Relaxed surfaces of BaSrZrNbO6 (F-43m)

Miller indices refer to the conventional cell with roughly a = 8.2 Å. A slab's termination, or an adsorbate's site, needn't be the most stable one. Unless it was free, the lattice is the bulk crystal's, which may come from another functional.

A (100) slab with Ba2O4 beyond the crystal's formula (Ba8Nb6O40Sr6Zr6), relaxed in PBEsol:
66
Lattice="8.2001 0 0 0 8.2001 0 0 0 28.1763" pbc="T T F"
Ba 4.1 0 8.046
O 6.483 1.811 7.996
Ba 0 4.1 8.046
O 1.717 6.389 7.996
O 1.771 1.839 8.096
O 6.429 6.361 8.096
Sr 0 0 8.293
O 4.047 1.932 9.925
Nb 2.05 2.053 9.945
Zr 6.139 2.069 9.913
Zr 2.061 6.131 9.913
Nb 6.15 6.147 9.945
O 4.153 6.268 9.925
O 1.983 4.043 10.046
O 6.218 4.157 10.046
O 2.036 0.03 10.143
O 6.164 8.17 10.143
O 0.037 2.1 10.256
O 8.163 6.1 10.256
Sr 4.1 0 11.94
O 2.217 2.033 12.028
Sr 0 4.1 12.029
Ba 4.1 4.1 12.001
O 5.983 6.168 12.028
Ba 0 0 12.071
O 5.98 2.043 12.121
O 2.22 6.157 12.121
O 8.157 2.096 13.918
O 0.043 6.104 13.918
O 6.15 0.046 14.088
Zr 2.05 2.051 14.088
Nb 6.15 2.058 14.088
O 2.05 4.138 14.088
O 6.15 4.062 14.088
Nb 2.05 6.142 14.088
Zr 6.15 6.15 14.088
O 2.05 8.154 14.088
O 4.143 2.096 14.258
O 4.057 6.104 14.258
Ba 4.1 0 16.106
O 1.883 2.033 16.148
O 6.32 2.043 16.055
Sr 4.1 4.1 16.147
O 1.88 6.157 16.055
O 6.317 6.168 16.148
Sr 0 0 16.237
Ba 0 4.1 16.175
O 4.063 2.1 17.92
O 4.137 6.1 17.92
O 2.064 0.03 18.033
O 6.136 8.17 18.033
O 2.117 4.043 18.131
O 6.083 4.157 18.131
Nb 2.05 2.053 18.232
Nb 6.15 6.147 18.232
O 0.053 1.932 18.252
Zr 6.161 2.069 18.263
Zr 2.039 6.131 18.263
O 8.147 6.268 18.252
Sr 4.1 0 19.884
Ba 0 0 20.13
O 2.329 1.839 20.08
Ba 4.1 4.1 20.13
O 5.871 6.361 20.08
O 5.817 1.811 20.18
O 2.383 6.389 20.18

A (100) slab with Sr2O4 beyond the crystal's formula (Ba6Nb6O40Sr8Zr6), relaxed in PBEsol:
66
Lattice="8.2001 0 0 0 8.2001 0 0 0 28.1763" pbc="T T F"
O 5.662 2.171 8.011
Ba 4.178 8.193 8.004
O 2.159 1.69 8.148
O 5.769 6.022 8.097
O 2.119 6.606 8.052
Sr 4.247 4.084 8.222
Sr 0.284 0 8.324
O 6.274 8.161 9.805
Zr 6.194 2.063 9.899
O 2.279 4.041 9.859
Nb 6.185 6.14 9.922
O 0.058 2.046 9.988
Nb 2.091 2.055 9.987
Zr 2.077 6.12 9.953
O 8.152 6.14 10.007
O 6.066 4.146 10.201
O 4.129 6.265 10.228
O 4.057 1.924 10.279
O 2.001 0.036 10.356
Sr 8.154 4.083 11.897
O 6.181 6.351 12.009
Sr 4.16 8.187 12.024
Ba 0.004 -0.001 12.088
O 6.212 1.869 12.106
O 1.843 2.332 12.059
Ba 4.086 4.1 12.077
O 1.849 5.868 12.152
O 6.242 4.059 13.815
O 2.08 8.154 13.889
O 4.137 2.017 13.951
O 4.051 6.183 13.953
Zr 2.062 2.058 14.095
Nb 6.161 2.058 14.081
Nb 2.061 6.143 14.096
Zr 6.162 6.142 14.081
O 8.151 2.017 14.223
O 0.036 6.183 14.226
O 6.18 0.046 14.287
O 2.142 4.141 14.361
O 5.949 2.332 16.024
Ba 4.104 0.001 16.088
Ba 8.186 4.1 16.099
O 5.943 5.868 16.118
O 2.112 6.331 16.07
Sr 0.06 0.014 16.152
O 2.081 1.849 16.167
Sr 4.054 4.117 16.279
O 6.101 8.164 17.82
O 0.029 1.935 17.948
O 8.157 6.276 17.898
O 1.966 4.054 17.975
O 4.052 2.06 18.169
Zr 6.177 2.08 18.223
Nb 6.191 6.145 18.189
O 4.158 6.155 18.189
Nb 2.085 2.06 18.254
O 6.379 4.159 18.318
Zr 2.094 6.137 18.277
O 2.174 0.039 18.372
Sr 4.384 0 19.853
Sr 0.147 4.116 19.954
O 6.259 6.51 20.028
O 6.219 1.594 20.125
O 1.669 2.178 20.079
Ba 0.078 0.007 20.172
O 1.562 6.029 20.165
